Relaxed crystal structures

La4SeSI4 (R-3m), relaxed in r2SCAN+D4:
{"group": "R-3m", "cell": {"a": 4.34, "c": 65.164}, "sites": [["S", "3a", 0, 0, 0], ["Se", "3b", 0, 0, 0.5], ["La", "6c", 0, 0, 0.3102], ["La", "6c", 0, 0, 0.1916], ["I", "6c", 0, 0, 0.3889], ["I", "6c", 0, 0, 0.1093]]}

La4SeSI4 (R-3m), relaxed in optB86b-vdW:
{"group": "R-3m", "cell": {"a": 4.302, "c": 64.43}, "sites": [["S", "3a", 0, 0, 0], ["Se", "3b", 0, 0, 0.5], ["La", "6c", 0, 0, 0.3099], ["La", "6c", 0, 0, 0.192], ["I", "6c", 0, 0, 0.3896], ["I", "6c", 0, 0, 0.1084]]}

Lu4SeSI4 (R-3m), relaxed in r2SCAN+D4:
{"group": "R-3m", "cell": {"a": 4.026, "c": 62.043}, "sites": [["S", "3a", 0, 0, 0], ["Se", "3b", 0, 0, 0.5], ["Lu", "6c", 0, 0, 0.3122], ["Lu", "6c", 0, 0, 0.1897], ["I", "6c", 0, 0, 0.3865], ["I", "6c", 0, 0, 0.1117]]}

Y2Cu2O2(OH)SeS (P-3m1), relaxed in r2SCAN+D4:
{"group": "P-3m1", "cell": {"a": 3.736, "c": 24.962}, "sites": [["Se", "2c", 0, 0, 0.0739], ["Cu", "2d", "1/3", "2/3", 0.1109], ["Cu", "2c", 0, 0, 0.1718], ["S", "2d", "1/3", "2/3", 0.2103], ["Y", "2d", "2/3", "1/3", 0.2863], ["O", "2c", 0, 0, 0.3102], ["O", "2d", "2/3", "1/3", 0.3777], ["Y", "2c", 0, 0, 0.4015], ["O", "2d", "1/3", "2/3", 0.4524], ["H", "2d", "1/3", "2/3", 0.491]]}

Y2Cu2O2(OH)SeS (R-3m), relaxed in r2SCAN+D4:
{"group": "R-3m", "cell": {"a": 3.779, "c": 69.723}, "sites": [["Se", "6c", 0, 0, 0.018], ["Cu", "6c", 0, 0, 0.3036], ["Cu", "6c", 0, 0, 0.3851], ["S", "6c", 0, 0, 0.2693], ["Y", "6c", 0, 0, 0.091], ["O", "6c", 0, 0, 0.4327], ["O", "6c", 0, 0, 0.1234], ["Y", "6c", 0, 0, 0.4651], ["O", "6c", 0, 0, 0.1836], ["H", "6c", 0, 0, 0.1698]]}

Y2Cu2O2(OH)SeS (R-3m), relaxed in r2SCAN+D4:
{"group": "R-3m", "cell": {"a": 3.745, "c": 72.466}, "sites": [["Se", "6c", 0, 0, 0.357], ["Cu", "6c", 0, 0, 0.3227], ["Cu", "6c", 0, 0, 0.3899], ["S", "6c", 0, 0, 0.0666], ["Y", "6c", 0, 0, 0.2401], ["O", "6c", 0, 0, 0.4348], ["O", "6c", 0, 0, 0.2087], ["Y", "6c", 0, 0, 0.4662], ["O", "6c", 0, 0, 0.1503], ["H", "6c", 0, 0, 0.1636]]}

Lu2Cu2O2(OH)SeS (R-3m), relaxed in r2SCAN+D4:
{"group": "R-3m", "cell": {"a": 3.681, "c": 72.2}, "sites": [["Se", "6c", 0, 0, 0.3576], ["Cu", "6c", 0, 0, 0.3229], ["Cu", "6c", 0, 0, 0.3905], ["S", "6c", 0, 0, 0.0682], ["Lu", "6c", 0, 0, 0.2391], ["O", "6c", 0, 0, 0.4355], ["O", "6c", 0, 0, 0.2083], ["Lu", "6c", 0, 0, 0.4663], ["O", "6c", 0, 0, 0.1503], ["H", "6c", 0, 0, 0.1636]]}

Y4Rh3O4(OH)2Se2S2 (P-3m1), relaxed in r2SCAN+D4:
{"group": "P-3m1", "cell": {"a": 3.704, "c": 22.619}, "sites": [["Rh", "1a", 0, 0, 0], ["Se", "2d", "1/3", "2/3", 0.0647], ["Rh", "2c", 0, 0, 0.127], ["S", "2d", "2/3", "1/3", 0.1788], ["Y", "2d", "1/3", "2/3", 0.2624], ["O", "2c", 0, 0, 0.2892], ["O", "2d", "1/3", "2/3", 0.3637], ["Y", "2c", 0, 0, 0.3905], ["O", "2d", "2/3", "1/3", 0.4472], ["H", "2d", "2/3", "1/3", 0.4898]]}

Y8Rh5O8(OH)4Se4S4 (P2/m), relaxed in r2SCAN+D4:
{"group": "P2/m", "cell": {"a": 6.403, "b": 3.706, "c": 22.537, "beta": 89.72}, "sites": [["Rh", "1a", 0, 0, 0], ["Se", "2m", 0.3325, 0, 0.0638], ["Se", "2n", 0.8433, 0.5, 0.0655], ["Rh", "2m", 0.0121, 0, 0.1271], ["Rh", "2n", 0.4975, 0.5, 0.1199], ["S", "2m", 0.6668, 0, 0.1763], ["S", "2n", 0.1761, 0.5, 0.1784], ["Y", "2m", 0.3375, 0, 0.262], ["Y", "2n", 0.8369, 0.5, 0.2607], ["O", "2m", 0.002, 0, 0.288], ["O", "2n", 0.5041, 0.5, 0.2885], ["O", "2m", 0.3355, 0, 0.3633], ["O", "2n", 0.8359, 0.5, 0.363], ["Y", "2m", 0.0011, 0, 0.39], ["Y", "2n", 0.5021, 0.5, 0.3902], ["O", "2m", 0.6677, 0, 0.447], ["O", "2n", 0.1674, 0.5, 0.4471], ["H", "2m", 0.6675, 0, 0.4897], ["H", "2n", 0.1662, 0.5, 0.4898]]}

Y2Cu2O2(OH)SeS (R-3m), relaxed in r2SCAN+rVV10:
{"group": "R-3m", "cell": {"a": 3.763, "c": 71.995}, "sites": [["S", "6c", 0, 0, 0.3544], ["Cu", "6c", 0, 0, 0.3206], ["Cu", "6c", 0, 0, 0.3852], ["Se", "6c", 0, 0, 0.065], ["Y", "6c", 0, 0, 0.2399], ["O", "6c", 0, 0, 0.4349], ["O", "6c", 0, 0, 0.2084], ["Y", "6c", 0, 0, 0.4664], ["O", "6c", 0, 0, 0.1505], ["H", "6c", 0, 0, 0.1639]]}

Y5Cu2O4(OH)2Se2S2 (R-3m), relaxed in r2SCAN+D4:
{"group": "R-3m", "cell": {"a": 3.798, "c": 72.129}, "sites": [["Y", "3a", 0, 0, 0], ["S", "6c", 0, 0, 0.3548], ["Cu", "6c", 0, 0, 0.3856], ["Se", "6c", 0, 0, 0.2679], ["Y", "6c", 0, 0, 0.0939], ["O", "6c", 0, 0, 0.4352], ["O", "6c", 0, 0, 0.1251], ["Y", "6c", 0, 0, 0.4665], ["O", "6c", 0, 0, 0.183], ["H", "6c", 0, 0, 0.1696]]}

Y2Cu2O2(OH)SeS (R3m), relaxed in r2SCAN+D4:
{"group": "R3m", "cell": {"a": 3.736, "c": 72.604}, "sites": [["H", "3a", 0, 0, 0.0031], ["O", "3a", 0, 0, 0.0164], ["Y", "3a", 0, 0, 0.3671], ["O", "3a", 0, 0, 0.7087], ["O", "3a", 0, 0, 0.3985], ["Y", "3a", 0, 0, 0.7401], ["S", "3a", 0, 0, 0.1001], ["Cu", "3a", 0, 0, 0.4435], ["Se", "3a", 0, 0, 0.4765], ["Cu", "3a", 0, 0, 0.8228], ["Cu", "3a", 0, 0, 0.5102], ["Se", "3a", 0, 0, 0.1901], ["Cu", "3a", 0, 0, 0.2225], ["S", "3a", 0, 0, 0.5666], ["Y", "3a", 0, 0, 0.9265], ["O", "3a", 0, 0, 0.2681], ["O", "3a", 0, 0, 0.9579], ["Y", "3a", 0, 0, 0.2994], ["O", "3a", 0, 0, 0.6503], ["H", "3a", 0, 0, 0.6636]]}
